Relaxed structures from a DFT study of these cases:
- MoO2Cl2 adsorbed on a full inhibitor layer of pyrrole (bound by pyrrole + OH* → C4H4N* + H2O; 2.7 per nm²) on amorphous Al2O3 with 7.2 OH per nm²
- the reaction O-H* + MoO2Cl2 → O-MoO2Cl* + HCl at a full inhibitor layer of pyrrole (bound by pyrrole + OH* → C4H4N* + H2O; 2.7 per nm²) on amorphous Al2O3 with 7.2 OH per nm²
- the reaction [C4H4N]* + MoO2Cl2 → Cl* + [C4H4N]MoO2Cl at a full inhibitor layer of pyrrole (bound by pyrrole + OH* → C4H4N* + H2O; 2.7 per nm²) on amorphous Al2O3 with 7.2 OH per nm²
- MoO2Cl2 adsorbed on a full inhibitor layer of pyrrole (bound by pyrrole + OH* → C4H4N* + H2O; 2.7 per nm²), less one molecule per cell, on amorphous Al2O3 with 7.2 OH per nm²
- the reaction [C4H4N]* + MoO2Cl2 → Cl* + [C4H4N]MoO2Cl at a full inhibitor layer of pyrrole (bound by pyrrole + OH* → C4H4N* + H2O; 2.7 per nm²), less one molecule per cell, on amorphous Al2O3 with 7.2 OH per nm²
- the reaction O-H* + MoO2Cl2 → O-MoO2Cl* + HCl at a full inhibitor layer of pyrrole (bound by pyrrole + OH* → C4H4N* + H2O; 2.7 per nm²), less one molecule per cell, on amorphous Al2O3 with 7.2 OH per nm²

They can include metastable forms and reference structures, such as a clean host or a free molecule. Learned potentials proposed many of the starting structures, and made any amorphous part.

A slab (Al36C8H20N2O59), relaxed in r2SCAN+rVV10 with the first 52 atoms held:
125
Lattice="10.3634 0 0 -0.0736 10.699 0 0 0 27.5" pbc="T T F"
H 0.559 4.656 6
H 9.607 0.713 6.199
H 5.632 10.403 6.731
O 0.467 5.129 6.829
O 9.748 10.666 6.761
H 9.216 6.821 7.071
O 5.081 10.394 7.52
H 5.85 3.325 7.611
H 1.074 0.032 7.696
O 8.667 6.339 7.703
O 9.895 2.857 7.856
O 7.309 9.059 7.923
O 7.394 1.112 8.008
O 5.21 2.731 8.013
O 2.407 3.369 8.13
Al 9.449 4.684 8.081
Al 1.776 5.05 8.104
O 2.843 6.349 8.106
Al 8.641 10.293 8.097
O 1.708 0.529 8.281
Al 1.059 2.227 8.485
Al 5.694 1.061 8.626
O 7.882 4.029 8.639
O 9.609 8.793 8.656
Al 8.473 2.212 8.85
Al 5.698 9.097 8.78
Al 8.071 7.672 8.858
O 3.776 9.044 9.201
Al 3.864 3.176 9.336
O 0.419 4.942 9.326
O 9.387 0.712 9.424
Al 3.141 7.388 9.432
O 4.031 1.361 9.509
O 6.329 7.542 9.528
Al 2.936 10.63 9.5
O 5.972 10.427 9.972
Al 6.879 4.149 10.114
O 0.801 2.328 10.245
O 5.134 4.168 10.174
Al 10.305 8.272 10.16
O 1.593 7.613 10.329
O 9.011 7.104 10.36
O 7.605 2.534 10.503
O 2.728 4.054 10.619
Al 0.226 0.58 10.739
O 4.096 6.629 10.674
Al 0.954 4.024 10.781
O 1.936 10.629 10.955
O 7.274 5.504 11.122
Al 5.875 6.843 11.183
O 9.971 9.604 11.252
Al 4.009 4.947 11.604
Al 5.898 10.115 11.638
Al 8.889 5.938 11.702
O 10.056 4.56 11.952
Al 8.013 1.819 12.091
Al 1.981 7.266 12.086
O 9.74 1.329 12.196
O 6.382 8.446 12.191
O 4.395 10.517 12.487
O 6.889 0.549 12.583
O 2.47 5.648 12.567
O 5.236 5.972 12.624
O 0.258 7.432 12.67
Al 2.559 10.39 12.702
O 4.509 3.572 12.774
Al 10.089 9.135 12.898
O 2.73 8.525 13.072
O 7.623 3.116 13.191
O 2.307 1.433 13.292
O 8.611 5.933 13.517
O 0.877 10.232 13.533
Al 0.409 1.218 13.683
Al 3.481 2.589 13.829
Al 6.004 3.34 13.783
Al 9.694 4.389 13.809
Al 7.056 8.506 13.874
Al 5.334 0.245 14.023
O 8.807 8.643 13.975
O 0.295 2.927 14.294
Al 2.268 5.359 14.318
Al 5.127 6.144 14.33
O 5.062 1.913 14.496
O 0.553 5.544 14.54
Al 9.956 7.058 14.47
H 1.261 3.258 14.643
O 2.585 3.729 14.772
O 6.488 7.148 14.808
O 6.581 9.988 14.796
O 9.372 0.916 14.863
O 6.05 4.717 14.92
O 3.486 6.579 14.861
Al 2.828 8.338 14.948
O 3.762 10.058 14.866
Al 7.642 5.629 15.103
O 0.968 8.096 15.194
O 8.675 4.141 15.359
Al 8.041 10.646 15.631
Al 9.194 2.5 15.786
H 3.605 10.404 15.76
O 8.854 6.744 15.944
H 0.69 8.574 15.988
O 7.667 1.555 16.392
H 8.573 7.584 16.362
O 8.562 9.413 16.739
N 3.075 8.489 16.842
H 0.678 0.347 16.855
H 5.066 9.294 16.902
H 6.99 1.805 17.022
N 0.134 2.413 17.091
C 0.96 1.313 17.251
C 4.223 8.931 17.474
H 1.317 7.521 17.614
H 8.814 9.643 17.635
C 0.748 3.462 17.736
H 0.301 4.445 17.721
C 2.262 7.994 17.84
C 2.065 1.662 17.998
H 2.847 0.988 18.317
C 1.928 3.039 18.305
C 4.125 8.736 18.835
H 2.609 3.65 18.876
C 2.866 8.14 19.07
H 4.875 8.985 19.57
H 2.45 7.848 20.02

A slab (Al36C8Cl2H20MoN2O61), relaxed in r2SCAN+rVV10 with the first 52 atoms held:
130
Lattice="10.3634 0 0 -0.0736 10.699 0 0 0 30" pbc="T T F"
H 0.559 4.656 6
H 9.607 0.713 6.199
H 5.632 10.403 6.731
O 0.467 5.129 6.829
O 9.748 10.666 6.761
H 9.216 6.821 7.071
O 5.081 10.394 7.52
H 5.85 3.325 7.611
H 1.074 0.032 7.696
O 8.667 6.339 7.703
O 9.895 2.857 7.856
O 7.309 9.059 7.923
O 7.394 1.112 8.008
O 5.21 2.731 8.013
O 2.407 3.369 8.13
Al 9.449 4.684 8.081
Al 1.776 5.05 8.104
O 2.843 6.349 8.106
Al 8.641 10.293 8.097
O 1.708 0.529 8.281
Al 1.059 2.227 8.485
Al 5.694 1.061 8.626
O 7.882 4.029 8.639
O 9.609 8.793 8.656
Al 8.473 2.212 8.85
Al 5.698 9.097 8.78
Al 8.071 7.672 8.858
O 3.776 9.044 9.201
Al 3.864 3.176 9.336
O 0.419 4.942 9.326
O 9.387 0.712 9.424
Al 3.141 7.388 9.432
O 4.031 1.361 9.509
O 6.329 7.542 9.528
Al 2.936 10.63 9.5
O 5.972 10.427 9.972
Al 6.879 4.149 10.114
O 0.801 2.328 10.245
O 5.134 4.168 10.174
Al 10.305 8.272 10.16
O 1.593 7.613 10.329
O 9.011 7.104 10.36
O 7.605 2.534 10.503
O 2.728 4.054 10.619
Al 0.226 0.58 10.739
O 4.096 6.629 10.674
Al 0.954 4.024 10.781
O 1.936 10.629 10.955
O 7.274 5.504 11.122
Al 5.875 6.843 11.183
O 9.971 9.604 11.252
Al 4.009 4.947 11.604
Al 5.899 10.098 11.634
Al 8.883 5.94 11.699
O 10.059 4.589 11.926
Al 7.996 1.815 12.085
Al 1.989 7.275 12.091
O 9.713 1.308 12.201
O 6.403 8.432 12.185
O 4.408 10.498 12.496
O 6.889 0.529 12.589
O 2.492 5.66 12.579
O 5.237 5.978 12.63
O 0.27 7.445 12.676
Al 2.564 10.409 12.702
O 4.517 3.565 12.753
Al 10.111 9.146 12.9
O 7.588 3.126 13.136
O 2.707 8.554 13.085
O 2.375 1.402 13.352
O 8.651 5.954 13.518
O 0.848 10.279 13.567
Al 0.365 1.267 13.7
Al 3.529 2.586 13.841
Al 6.005 3.351 13.761
Al 9.766 4.384 13.783
Al 7.083 8.485 13.865
Al 5.404 0.239 14.01
O 0.483 3.001 14.036
O 8.831 8.693 14
Al 2.327 5.367 14.33
Al 5.159 6.148 14.34
O 5.104 1.905 14.49
H 1.354 3.279 14.482
Al 9.991 7.049 14.466
O 0.61 5.551 14.558
O 2.742 3.772 14.839
O 6.53 7.136 14.816
O 6.644 9.961 14.787
O 6.077 4.713 14.913
O 3.521 6.616 14.879
O 3.886 9.986 14.904
O 9.382 1.114 14.977
Al 2.839 8.353 14.961
Al 7.681 5.599 15.106
O 8.731 4.096 15.246
O 0.973 8.116 15.194
Al 8.16 10.574 15.566
H 3.858 10.248 15.837
O 8.904 6.706 15.942
H 0.612 8.662 15.909
Al 8.829 2.584 16.151
H 8.65 7.533 16.394
H 0.963 0.524 16.525
O 7.55 1.298 16.472
O 8.869 9.414 16.671
N 3.024 8.53 16.882
C 1.21 1.478 16.967
N 0.271 2.485 17.022
H 5.087 9.133 16.982
H 7.004 1.414 17.253
C 4.184 8.911 17.536
H 1.153 7.792 17.634
H 8.957 9.712 17.583
C 2.354 1.865 17.659
C 0.855 3.554 17.699
H 0.302 4.473 17.826
H 3.213 1.242 17.858
C 2.136 8.17 17.87
Cl 7.991 3.651 18.021
C 2.135 3.197 18.109
H 2.813 3.811 18.682
C 4.02 8.804 18.903
O 9.468 0.71 19.02
C 2.708 8.331 19.116
Mo 0.332 1.843 19.318
H 4.767 9.019 19.652
H 2.23 8.136 20.064
O 10.092 2.948 20.426
Cl 1.84 0.725 20.581

A slab (Al36C4ClH16NO59), relaxed in r2SCAN+rVV10 with the first 52 atoms held:
117
Lattice="10.3634 0 0 -0.0736 10.699 0 0 0 30" pbc="T T F"
H 0.559 4.656 6
H 9.607 0.713 6.199
H 5.632 10.403 6.731
O 0.467 5.129 6.829
O 9.748 10.666 6.761
H 9.216 6.821 7.071
O 5.081 10.394 7.52
H 5.85 3.325 7.611
H 1.074 0.032 7.696
O 8.667 6.339 7.703
O 9.895 2.857 7.856
O 7.309 9.059 7.923
O 7.394 1.112 8.008
O 5.21 2.731 8.013
O 2.407 3.369 8.13
Al 9.449 4.684 8.081
Al 1.776 5.05 8.104
O 2.843 6.349 8.106
Al 8.641 10.293 8.097
O 1.708 0.529 8.281
Al 1.059 2.227 8.485
Al 5.694 1.061 8.626
O 7.882 4.029 8.639
O 9.609 8.793 8.656
Al 8.473 2.212 8.85
Al 5.698 9.097 8.78
Al 8.071 7.672 8.858
O 3.776 9.044 9.201
Al 3.864 3.176 9.336
O 0.419 4.942 9.326
O 9.387 0.712 9.424
Al 3.141 7.388 9.432
O 4.031 1.361 9.509
O 6.329 7.542 9.528
Al 2.936 10.63 9.5
O 5.972 10.427 9.972
Al 6.879 4.149 10.114
O 0.801 2.328 10.245
O 5.134 4.168 10.174
Al 10.305 8.272 10.16
O 1.593 7.613 10.329
O 9.011 7.104 10.36
O 7.605 2.534 10.503
O 2.728 4.054 10.619
Al 0.226 0.58 10.739
O 4.096 6.629 10.674
Al 0.954 4.024 10.781
O 1.936 10.629 10.955
O 7.274 5.504 11.122
Al 5.875 6.843 11.183
O 9.971 9.604 11.252
Al 4.009 4.947 11.604
Al 5.888 10.114 11.638
Al 8.891 5.935 11.704
O 10.06 4.55 11.96
Al 8.006 1.817 12.091
Al 1.984 7.265 12.085
O 9.738 1.334 12.203
O 6.377 8.447 12.191
O 4.387 10.522 12.492
O 6.882 0.547 12.582
O 2.468 5.644 12.563
O 5.236 5.971 12.62
O 0.262 7.428 12.667
Al 2.551 10.391 12.697
O 4.505 3.574 12.774
Al 10.093 9.13 12.898
O 2.728 8.529 13.07
O 7.61 3.112 13.184
O 2.297 1.434 13.3
O 8.615 5.934 13.515
O 0.872 10.235 13.534
Al 0.395 1.218 13.696
Al 3.48 2.587 13.819
Al 6 3.338 13.789
Al 9.697 4.385 13.82
Al 7.061 8.508 13.872
Al 5.342 0.242 14.024
O 8.812 8.636 13.969
Al 2.27 5.355 14.312
Al 5.129 6.144 14.326
O 0.295 2.918 14.363
O 5.052 1.909 14.494
O 0.557 5.542 14.541
Al 9.956 7.057 14.471
H 1.276 3.258 14.679
O 2.587 3.724 14.779
O 3.487 6.571 14.849
O 6.488 7.149 14.802
O 6.593 9.988 14.793
O 9.381 0.921 14.893
O 6.044 4.718 14.919
Al 2.835 8.328 14.946
O 3.8 10.027 14.884
Al 7.639 5.632 15.101
O 0.973 8.096 15.192
O 8.658 4.14 15.338
Al 8.035 10.656 15.648
Al 9.173 2.512 15.813
H 3.714 10.304 15.811
O 8.851 6.746 15.939
H 0.699 8.582 15.981
O 7.61 1.575 16.344
H 8.569 7.58 16.368
N 3.098 8.445 16.838
O 8.524 9.422 16.764
H 5.122 9.172 16.886
H 7.008 1.797 17.056
C 4.274 8.826 17.461
Cl 0.033 2.468 17.557
H 1.324 7.508 17.612
H 8.885 9.663 17.619
C 2.289 7.941 17.834
C 4.195 8.585 18.816
C 2.923 8.022 19.055
H 4.968 8.782 19.543
H 2.516 7.707 20.003
